Relaxed structures from a DFT study of Sb on Mo's site at the 1/2⟨111⟩ edge dislocation in Mo (Im-3m)

They can include metastable forms and reference structures, such as a clean host or a free molecule. Learned potentials proposed many of the starting structures, and made any amorphous part.

The defect in the dipole's cell (Mo608Sb), relaxed in PBEsol with the first 429 atoms held:
609
Lattice="39.4671 0 0 0.48 30.9928 -2.5555 0 0 7.6665" pbc="T T T"
Mo 0.737 15.525 -1.279
Mo 19.166 15.548 -1.276
Mo 3.352 15.666 -1.283
Mo 16.553 15.688 -1.271
Mo 5.978 15.79 -1.285
Mo 13.926 15.808 -1.269
Mo 8.623 15.868 -1.281
Mo 11.278 15.875 -1.274
Mo 0.596 20.058 -1.292
Mo 3.249 20.169 -1.292
Mo 16.651 20.191 -1.264
Mo 5.921 20.255 -1.288
Mo 8.605 20.305 -1.281
Mo 11.294 20.31 -1.274
Mo 13.979 20.27 -1.267
Mo 39.84 24.508 -1.276
Mo 3.116 24.606 -1.279
Mo 16.776 24.633 -1.279
Mo 5.853 24.684 -1.278
Mo 8.585 24.732 -1.278
Mo 11.314 24.739 -1.277
Mo 14.043 24.704 -1.277
Mo 36.798 28.696 -1.271
Mo 39.632 28.833 -1.274
Mo 2.982 28.958 -1.275
Mo 16.897 29.002 -1.282
Mo 5.782 29.067 -1.276
Mo 8.563 29.141 -1.276
Mo 14.105 29.103 -1.283
Mo 11.332 29.156 -1.281
Mo 7.921 9.15 -0.061
Mo 0.536 0.027 -0.001
Mo 17.433 0.123 -0.001
Mo 3.369 0.162 -0.002
Mo 6.193 0.287 -0.003
Mo 14.602 0.259 -0.001
Mo 8.998 0.365 -0.001
Mo 11.792 0.355 -0.001
Mo 26 4.092 0.002
Mo 28.751 4.053 -0.001
Mo 31.499 4.063 -0.003
Mo 34.255 4.121 -0.004
Mo 23.237 4.174 0.003
Mo 37.024 4.211 -0.005
Mo 0.342 4.321 -0.009
Mo 20.457 4.281 0.006
Mo 3.151 4.448 -0.015
Mo 17.654 4.41 0.012
Mo 6.005 4.602 -0.018
Mo 14.806 4.567 0.015
Mo 11.882 4.737 0
Mo 8.942 4.756 -0.001
Mo 26.061 8.509 -0.007
Mo 28.769 8.474 -0.003
Mo 31.477 8.481 0.001
Mo 34.185 8.527 0.005
Mo 23.36 8.578 -0.009
Mo 36.887 8.604 0.007
Mo 20.668 8.673 -0.008
Mo 39.581 8.703 0.005
Mo 2.783 8.817 0
Mo 17.996 8.785 -0.003
Mo 15.368 8.926 0.015
Mo 5.402 8.957 -0.021
Mo 10.372 9.237 0.008
Mo 36.768 13.08 0.011
Mo 20.845 13.179 -0.012
Mo 39.395 13.207 0.009
Mo 2.541 13.349 0.006
Mo 18.233 13.32 -0.008
Mo 5.145 13.5 0.004
Mo 15.631 13.474 -0.004
Mo 7.76 13.626 0.002
Mo 13.021 13.609 -0.001
Mo 10.391 13.67 0
Mo 39.271 17.75 -0.011
Mo 2.426 17.883 -0.013
Mo 5.066 17.995 -0.012
Mo 15.719 17.981 0.014
Mo 7.724 18.072 -0.007
Mo 10.396 18.096 0.002
Mo 13.065 18.064 0.01
Mo 39.064 22.264 -0.007
Mo 2.286 22.367 -0.008
Mo 15.813 22.448 0.007
Mo 4.986 22.452 -0.007
Mo 7.693 22.509 -0.004
Mo 10.401 22.529 0.001
Mo 13.109 22.507 0.004
Mo 38.8 26.642 0.008
Mo 2.124 26.756 0.004
Mo 4.898 26.854 0.002
Mo 7.657 26.924 0.001
Mo 10.407 26.95 0
Mo 13.156 26.926 -0.003
Mo 15.914 26.857 -0.004
Mo 35.763 30.797 -0.001
Mo 21.696 30.924 -0.001
Mo 38.594 30.931 -0.001
Mo 12.836 9.119 0.058
Mo 4.847 6.682 1.25
Mo 7.726 6.818 1.226
Mo 30.587 1.847 1.276
Mo 25.041 1.926 1.281
Mo 27.819 1.855 1.279
Mo 33.362 1.905 1.274
Mo 22.242 2.038 1.281
Mo 36.157 2.006 1.274
Mo 38.969 2.127 1.272
Mo 19.421 2.17 1.283
Mo 2.33 2.26 1.269
Mo 16.58 2.319 1.285
Mo 5.179 2.408 1.269
Mo 8.033 2.543 1.271
Mo 13.721 2.477 1.281
Mo 10.875 2.571 1.279
Mo 25.12 6.316 1.276
Mo 27.85 6.268 1.276
Mo 30.578 6.262 1.276
Mo 33.309 6.298 1.277
Mo 22.385 6.396 1.278
Mo 36.044 6.367 1.277
Mo 19.643 6.496 1.283
Mo 38.785 6.46 1.275
Mo 2.066 6.567 1.267
Mo 16.886 6.612 1.296
Mo 14.068 6.742 1.31
Mo 11.056 6.852 1.3
Mo 27.882 10.699 1.27
Mo 30.571 10.69 1.277
Mo 33.258 10.725 1.284
Mo 22.534 10.842 1.262
Mo 25.2 10.752 1.264
Mo 35.934 10.801 1.29
Mo 38.594 10.906 1.29
Mo 1.764 11.03 1.288
Mo 19.887 10.957 1.265
Mo 17.268 11.093 1.27
Mo 4.369 11.178 1.281
Mo 14.681 11.264 1.281
Mo 6.945 11.353 1.271
Mo 12.107 11.42 1.286
Mo 9.524 11.462 1.274
Mo 38.463 15.43 1.279
Mo 1.608 15.573 1.275
Mo 17.425 15.642 1.284
Mo 4.225 15.71 1.271
Mo 6.857 15.822 1.271
Mo 14.804 15.772 1.287
Mo 9.509 15.879 1.276
Mo 12.163 15.86 1.284
Mo 1.477 20.097 1.264
Mo 4.138 20.201 1.263
Mo 14.872 20.248 1.29
Mo 6.814 20.276 1.27
Mo 9.502 20.311 1.276
Mo 12.19 20.302 1.284
Mo 1.288 24.542 1.279
Mo 4.029 24.635 1.277
Mo 6.765 24.704 1.276
Mo 9.495 24.739 1.278
Mo 12.223 24.732 1.278
Mo 14.953 24.684 1.278
Mo 37.745 28.743 1.284
Mo 1.106 28.876 1.282
Mo 3.917 28.997 1.28
Mo 17.833 28.961 1.272
Mo 6.712 29.097 1.28
Mo 12.255 29.145 1.275
Mo 15.033 29.074 1.272
Mo 9.486 29.154 1.278
Mo 37.95 4.246 2.55
Mo 1.275 4.361 2.545
Mo 4.096 4.495 2.539
Mo 6.971 4.659 2.537
Mo 26.964 8.493 2.55
Mo 21.564 8.639 2.547
Mo 24.26 8.552 2.547
Mo 6.254 9.014 2.521
Mo 8.748 9.203 2.507
Mo 19.102 13.271 2.546
Mo 0.676 17.796 2.544
Mo 3.303 17.923 2.542
Mo 5.95 18.025 2.544
Mo 0.491 22.3 2.548
Mo 3.185 22.398 2.547
Mo 5.887 22.475 2.549
Mo 1.48 0.072 2.554
Mo 18.378 0.075 2.554
Mo 4.312 0.206 2.554
Mo 15.544 0.216 2.554
Mo 7.13 0.321 2.553
Mo 12.727 0.331 2.556
Mo 9.93 0.373 2.554
Mo 24.16 4.143 2.558
Mo 26.917 4.074 2.557
Mo 29.666 4.051 2.554
Mo 32.417 4.078 2.552
Mo 35.176 4.148 2.552
Mo 21.386 4.243 2.561
Mo 18.592 4.365 2.566
Mo 15.761 4.51 2.57
Mo 12.871 4.684 2.567
Mo 9.923 4.78 2.555
Mo 29.671 8.472 2.554
Mo 32.38 8.492 2.558
Mo 35.087 8.55 2.561
Mo 37.787 8.635 2.562
Mo 1.008 8.739 2.56
Mo 18.882 8.746 2.551
Mo 3.665 8.86 2.552
Mo 16.235 8.876 2.562
Mo 13.665 9.045 2.599
Mo 11.18 9.222 2.593
Mo 35.006 13.008 2.566
Mo 37.646 13.12 2.566
Mo 0.801 13.253 2.564
Mo 3.409 13.399 2.561
Mo 16.498 13.422 2.551
Mo 6.015 13.547 2.559
Mo 13.892 13.569 2.553
Mo 8.635 13.652 2.557
Mo 11.269 13.661 2.556
Mo 16.6 17.945 2.569
Mo 13.952 18.041 2.567
Mo 8.614 18.086 2.55
Mo 11.287 18.092 2.56
Mo 16.712 22.421 2.562
Mo 8.596 22.52 2.553
Mo 11.304 22.526 2.557
Mo 14.012 22.491 2.56
Mo 39.732 26.682 2.562
Mo 3.05 26.791 2.558
Mo 16.837 26.826 2.55
Mo 5.819 26.882 2.557
Mo 8.574 26.938 2.556
Mo 11.323 26.948 2.554
Mo 14.074 26.907 2.552
Mo 36.706 30.841 2.555
Mo 39.539 30.976 2.555
Mo 28.742 1.844 3.833
Mo 25.969 1.896 3.836
Mo 31.511 1.86 3.83
Mo 34.292 1.935 3.829
Mo 23.177 1.997 3.836
Mo 37.092 2.045 3.829
Mo 20.364 2.124 3.837
Mo 0.443 2.17 3.827
Mo 3.277 2.308 3.824
Mo 17.53 2.267 3.84
Mo 14.674 2.425 3.839
Mo 6.132 2.458 3.825
Mo 8.98 2.568 3.826
Mo 11.822 2.555 3.837
Mo 26.031 6.296 3.831
Mo 28.759 6.262 3.831
Mo 31.488 6.269 3.831
Mo 34.22 6.318 3.832
Mo 23.297 6.366 3.832
Mo 36.957 6.397 3.832
Mo 0.233 6.494 3.828
Mo 20.558 6.461 3.835
Mo 2.987 6.605 3.816
Mo 17.809 6.572 3.845
Mo 5.788 6.724 3.801
Mo 8.73 6.847 3.791
Mo 26.093 10.73 3.821
Mo 28.778 10.691 3.827
Mo 31.467 10.697 3.834
Mo 34.152 10.747 3.842
Mo 23.421 10.809 3.817
Mo 36.823 10.834 3.845
Mo 20.767 10.916 3.819
Mo 39.476 10.945 3.845
Mo 18.138 11.045 3.824
Mo 2.636 11.076 3.842
Mo 5.231 11.236 3.833
Mo 15.54 11.203 3.832
Mo 7.805 11.399 3.826
Mo 12.967 11.376 3.841
Mo 10.387 11.468 3.835
Mo 36.719 15.337 3.837
Mo 39.334 15.478 3.833
Mo 2.48 15.62 3.828
Mo 18.296 15.595 3.837
Mo 15.679 15.732 3.841
Mo 5.101 15.752 3.825
Mo 7.739 15.848 3.828
Mo 13.045 15.837 3.841
Mo 10.394 15.881 3.835
Mo 39.184 20.016 3.82
Mo 2.362 20.134 3.819
Mo 5.028 20.23 3.821
Mo 15.762 20.221 3.846
Mo 7.709 20.293 3.827
Mo 10.398 20.313 3.834
Mo 13.085 20.288 3.841
Mo 38.925 24.473 3.838
Mo 2.202 24.575 3.833
Mo 4.942 24.661 3.832
Mo 7.675 24.72 3.832
Mo 10.405 24.741 3.833
Mo 13.133 24.72 3.833
Mo 15.864 24.66 3.832
Mo 38.689 28.789 3.839
Mo 2.045 28.918 3.836
Mo 18.771 28.919 3.827
Mo 4.851 29.034 3.835
Mo 15.964 29.04 3.828
Mo 7.638 29.122 3.835
Mo 13.179 29.128 3.829
Mo 10.409 29.159 3.832
Mo 15.018 6.695 3.86
Mo 12.106 6.833 3.881
Mo 19.324 0.027 5.11
Mo 2.425 0.117 5.11
Mo 5.254 0.248 5.109
Mo 16.488 0.17 5.109
Mo 8.065 0.348 5.109
Mo 13.663 0.298 5.111
Mo 10.86 0.369 5.109
Mo 25.081 4.116 5.113
Mo 27.834 4.061 5.111
Mo 30.582 4.054 5.108
Mo 33.335 4.097 5.107
Mo 22.313 4.207 5.115
Mo 36.099 4.179 5.106
Mo 19.526 4.322 5.119
Mo 38.878 4.283 5.103
Mo 2.211 4.403 5.099
Mo 5.047 4.546 5.093
Mo 16.71 4.458 5.126
Mo 13.843 4.626 5.127
Mo 7.948 4.712 5.099
Mo 10.895 4.772 5.108
Mo 25.16 8.528 5.103
Mo 27.866 8.482 5.106
Mo 30.574 8.474 5.11
Mo 33.283 8.508 5.114
Mo 22.462 8.607 5.102
Mo 35.988 8.576 5.117
Mo 19.774 8.708 5.104
Mo 38.685 8.668 5.117
Mo 1.898 8.776 5.114
Mo 17.114 8.829 5.112
Mo 4.54 8.907 5.101
Mo 14.512 8.981 5.139
Mo 7.095 9.082 5.061
Mo 9.574 9.234 5.087
Mo 35.888 13.042 5.121
Mo 19.972 13.224 5.099
Mo 38.521 13.163 5.121
Mo 1.672 13.3 5.119
Mo 4.277 13.45 5.115
Mo 17.365 13.37 5.104
Mo 14.762 13.523 5.107
Mo 6.886 13.59 5.114
Mo 12.146 13.64 5.111
Mo 9.513 13.667 5.112
Mo 38.4 17.703 5.101
Mo 1.55 17.84 5.099
Mo 17.478 17.906 5.124
Mo 4.184 17.96 5.098
Mo 14.837 18.013 5.123
Mo 6.836 18.051 5.101
Mo 9.504 18.094 5.109
Mo 12.177 18.081 5.118
Mo 1.388 22.334 5.103
Mo 4.085 22.426 5.103
Mo 6.79 22.494 5.105
Mo 9.499 22.527 5.11
Mo 12.207 22.519 5.113
Mo 14.913 22.471 5.117
Mo 37.864 26.6 5.121
Mo 1.196 26.72 5.116
Mo 3.974 26.824 5.113
Mo 17.761 26.792 5.105
Mo 6.739 26.905 5.112
Mo 9.491 26.947 5.111
Mo 12.239 26.94 5.108
Mo 14.993 26.884 5.107
Mo 34.821 30.755 5.111
Mo 37.65 30.886 5.111
Mo 20.75 30.972 5.11
Mo 12.011 9.179 5.168
Mo 6.746 6.771 6.35
Mo 29.665 1.842 6.388
Mo 26.895 1.872 6.391
Mo 32.435 1.88 6.385
Mo 24.11 1.959 6.391
Mo 35.223 1.969 6.385
Mo 21.304 2.08 6.392
Mo 38.03 2.085 6.383
Mo 1.385 2.214 6.382
Mo 18.477 2.218 6.394
Mo 4.227 2.357 6.38
Mo 15.628 2.372 6.396
Mo 7.084 2.505 6.384
Mo 12.77 2.521 6.391
Mo 9.927 2.575 6.386
Mo 24.209 6.34 6.387
Mo 26.94 6.28 6.386
Mo 29.668 6.26 6.387
Mo 32.398 6.281 6.387
Mo 35.132 6.341 6.387
Mo 21.472 6.427 6.389
Mo 37.871 6.428 6.387
Mo 1.149 6.53 6.381
Mo 18.727 6.533 6.397
Mo 3.913 6.644 6.367
Mo 15.956 6.653 6.412
Mo 13.098 6.794 6.433
Mo 9.837 6.851 6.375
Mo 26.987 10.712 6.378
Mo 29.674 10.688 6.385
Mo 32.363 10.709 6.392
Mo 24.31 10.779 6.374
Mo 35.044 10.772 6.399
Mo 21.649 10.878 6.373
Mo 37.71 10.868 6.401
Mo 0.888 10.987 6.401
Mo 19.011 11 6.377
Mo 3.505 11.125 6.396
Mo 16.403 11.146 6.383
Mo 6.089 11.297 6.385
Mo 13.826 11.325 6.396
Mo 8.665 11.438 6.381
Mo 11.248 11.452 6.396
Mo 37.592 15.383 6.391
Mo 29.676 19.529 -1.264
Mo 27.087 19.594 -1.287
Mo 32.268 19.599 -1.257
Mo 24.506 19.771 -1.288
Mo 34.84 19.77 -1.276
Mo 21.918 19.944 -1.277
Mo 37.438 19.926 -1.287
Mo 19.297 20.08 -1.267
Mo 25.063 24.298 -1.306
Mo 22.264 24.426 -1.3
Mo 37.09 24.399 -1.262
Mo 19.513 24.541 -1.284
Mo 28.261 28.449 -1.282
Mo 31.106 28.444 -1.272
Mo 25.406 28.57 -1.283
Mo 33.952 28.552 -1.27
Mo 22.55 28.727 -1.286
Mo 19.713 28.873 -1.285
Mo 31.362 24.148 -1.223
Mo 28.06 24.249 -1.248
Mo 34.296 24.285 -1.244
Mo 26.381 21.924 -0.079
Mo 28.786 12.906 -0.007
Mo 31.459 12.917 0.005
Mo 23.47 13.048 -0.017
Mo 26.12 12.958 -0.013
Mo 34.122 12.976 0.009
Mo 28.805 17.331 0
Mo 26.176 17.425 -0.009
Mo 31.428 17.358 0.001
Mo 34.055 17.456 -0.001
Mo 23.566 17.563 -0.003
Mo 36.661 17.604 -0.006
Mo 20.964 17.721 0.004
Mo 18.35 17.86 0.011
Mo 28.882 21.804 -0.021
Mo 33.809 21.994 0.035
Mo 23.817 22.114 -0.025
Mo 36.407 22.143 0.007
Mo 21.181 22.254 -0.005
Mo 18.502 22.361 0.007
Mo 30.179 26.242 0.006
Mo 27.221 26.324 -0.001
Mo 33.117 26.354 0.017
Mo 24.325 26.481 -0.018
Mo 35.986 26.511 0.018
Mo 21.487 26.633 -0.015
Mo 18.688 26.757 -0.008
Mo 30.146 30.632 0
Mo 27.348 30.671 -0.001
Mo 32.948 30.686 0.002
Mo 24.531 30.783 -0.002
Mo 31.309 21.798 0.092
Mo 26.026 24.254 1.239
Mo 27.908 15.144 1.27
Mo 30.566 15.116 1.278
Mo 25.264 15.216 1.266
Mo 33.214 15.183 1.285
Mo 35.846 15.293 1.284
Mo 22.645 15.351 1.268
Mo 20.033 15.495 1.275
Mo 30.541 19.546 1.295
Mo 27.957 19.563 1.264
Mo 25.367 19.71 1.257
Mo 33.123 19.653 1.29
Mo 35.699 19.827 1.275
Mo 22.789 19.895 1.274
Mo 20.175 20.038 1.284
Mo 38.308 19.972 1.266
Mo 17.535 20.157 1.29
Mo 29.138 24.176 1.28
Mo 32.373 24.195 1.325
Mo 35.235 24.321 1.307
Mo 23.194 24.387 1.251
Mo 38.01 24.435 1.286
Mo 20.429 24.505 1.267
Mo 17.688 24.605 1.275
Mo 29.206 28.439 1.278
Mo 26.356 28.528 1.279
Mo 32.051 28.473 1.283
Mo 34.903 28.6 1.284
Mo 23.5 28.675 1.27
Mo 20.656 28.827 1.271
Mo 27.171 21.852 2.417
Mo 27.008 12.932 2.545
Mo 24.352 13.016 2.539
Mo 21.717 13.131 2.541
Mo 27.048 17.376 2.546
Mo 37.53 17.654 2.547
Mo 24.67 22.054 2.497
Mo 22.061 22.21 2.547
Mo 25.288 26.424 2.536
Mo 22.428 26.585 2.539
Mo 19.618 26.718 2.546
Mo 29.677 12.905 2.552
Mo 32.35 12.928 2.563
Mo 29.677 17.329 2.557
Mo 32.309 17.38 2.556
Mo 24.443 17.523 2.552
Mo 34.925 17.504 2.553
Mo 21.831 17.666 2.555
Mo 19.223 17.816 2.564
Mo 29.657 21.77 2.576
Mo 32.127 21.868 2.626
Mo 34.66 22.049 2.578
Mo 37.29 22.186 2.552
Mo 19.399 22.327 2.557
Mo 28.221 26.262 2.564
Mo 31.169 26.266 2.557
Mo 34.082 26.411 2.574
Mo 36.929 26.557 2.568
Mo 28.285 30.648 2.557
Mo 31.08 30.642 2.557
Mo 25.474 30.737 2.553
Mo 33.885 30.72 2.557
Mo 22.644 30.873 2.554
Mo 28.794 15.124 3.828
Mo 31.448 15.137 3.836
Mo 26.144 15.187 3.821
Mo 34.094 15.213 3.841
Mo 23.514 15.302 3.822
Mo 20.903 15.446 3.828
Mo 28.83 19.52 3.823
Mo 31.412 19.567 3.847
Mo 26.238 19.664 3.813
Mo 33.981 19.714 3.841
Mo 23.642 19.827 3.819
Mo 36.568 19.878 3.825
Mo 21.049 19.993 3.838
Mo 18.415 20.118 3.844
Mo 26.999 24.213 3.783
Mo 30.374 24.164 3.832
Mo 24.126 24.34 3.796
Mo 21.346 24.467 3.819
Mo 18.599 24.576 3.827
Mo 30.158 28.432 3.837
Mo 27.309 28.478 3.83
Mo 33.002 28.508 3.839
Mo 24.451 28.621 3.828
Mo 35.854 28.649 3.841
Mo 21.602 28.777 3.826
Mo 33.348 24.241 3.875
Mo 36.169 24.361 3.852
Sb 28.025 21.915 5.015
Mo 25.426 21.974 5.044
Mo 27.896 12.919 5.103
Mo 30.569 12.906 5.111
Mo 25.235 12.984 5.096
Mo 33.236 12.952 5.12
Mo 22.594 13.092 5.094
Mo 27.924 17.348 5.109
Mo 30.561 17.33 5.112
Mo 33.185 17.414 5.113
Mo 25.3 17.46 5.102
Mo 22.699 17.617 5.108
Mo 35.794 17.554 5.107
Mo 20.094 17.769 5.117
Mo 35.544 22.098 5.121
Mo 22.914 22.157 5.095
Mo 38.173 22.225 5.107
Mo 20.278 22.291 5.112
Mo 17.612 22.393 5.116
Mo 29.211 26.246 5.107
Mo 32.149 26.306 5.134
Mo 26.244 26.364 5.094
Mo 23.375 26.534 5.093
Mo 35.038 26.462 5.128
Mo 20.549 26.677 5.099
Mo 29.215 30.635 5.111
Mo 26.413 30.699 5.11
Mo 32.012 30.658 5.113
Mo 23.589 30.826 5.109
Mo 30.574 21.732 5.166
Mo 33.004 21.927 5.169
Mo 29.679 15.119 6.388
Mo 27.025 15.159 6.378
Mo 32.333 15.155 6.395
Mo 24.392 15.264 6.377
Mo 34.971 15.251 6.396
Mo 21.772 15.396 6.381
